Relaxed structures: Fm-3m NaCl(100) on P4/nmm ThOSe(001)

1 cell of NaCl(100) on 1 of ThOSe(001), with [01-1] along [100]; the film is strained by +2.7% and +2.7% in the plane and −0.9% along its normal. The learned potential PET-MAD placed the film on the substrate, for up to three pairs of terminations. DFT then relaxed up to 6 Å on each side of the interface, with the rest of the substrate held and the rest of the film rigid, and the same atoms of each slab alone.

The interface (7 Cl, 7 Na, 8 O, 8 Se and 8 Th atoms), relaxed in r2SCAN+rVV10:
38
Lattice="4.0301 0 0 0 4.0301 0 0 0 60.48" pbc="T T F"
Se 2.012 0.003 7.543
Th 0 2.014 8.827
O 2.018 2.016 10.122
O 0.004 4.029 10.121
Th 2.015 0.001 11.444
Se 0 2.015 12.652
Se 2.015 0 14.594
Th 0 2.015 15.817
O 0 0 17.143
O 2.015 2.015 17.143
Th 2.015 0 18.47
Se 0 2.015 19.693
Se 2.015 0 21.635
Th 0 2.015 22.859
O 0 0 24.185
O 2.015 2.015 24.185
Th 2.015 0 25.511
Se 0 2.015 26.735
Se 2.015 0 28.677
Th 4.029 2.016 29.9
O 4.029 0.001 31.214
O 2.014 2.016 31.214
Th 2.014 0.001 32.541
Se 4.028 2.017 33.757
Cl 2.009 0.008 36.396
Na 4.023 2.024 36.578
Na 2.007 0.011 39.212
Cl 4.022 2.026 39.264
Cl 2.007 0.012 42.004
Na 4.022 2.027 42.004
Na 2.007 0.012 44.756
Cl 4.022 2.027 44.756
Cl 2.007 0.012 47.508
Na 4.022 2.027 47.508
Cl 4.022 2.025 50.249
Na 2.019 0.017 50.28
Na 4.025 2.026 52.963
Cl 2.009 0.009 53.064

The strained slab of Fm-3m NaCl(100) alone (7 Cl and 7 Na atoms), relaxed in r2SCAN+rVV10:
14
Lattice="4.0301 0 0 0 4.0301 0 0 0 30.24" pbc="T T F"
Cl 1.989 0.024 6.814
Na 4.005 2.039 6.913
Na 1.99 0.022 9.593
Cl 4.01 2.038 9.624
Cl 1.997 0.024 12.367
Na 4.012 2.039 12.367
Na 1.997 0.024 15.119
Cl 4.012 2.039 15.119
Cl 1.997 0.024 17.87
Na 4.012 2.039 17.87
Na 2.009 0.029 20.643
Cl 4.012 2.037 20.612
Na 4.015 2.038 23.326
Cl 1.999 0.021 23.427
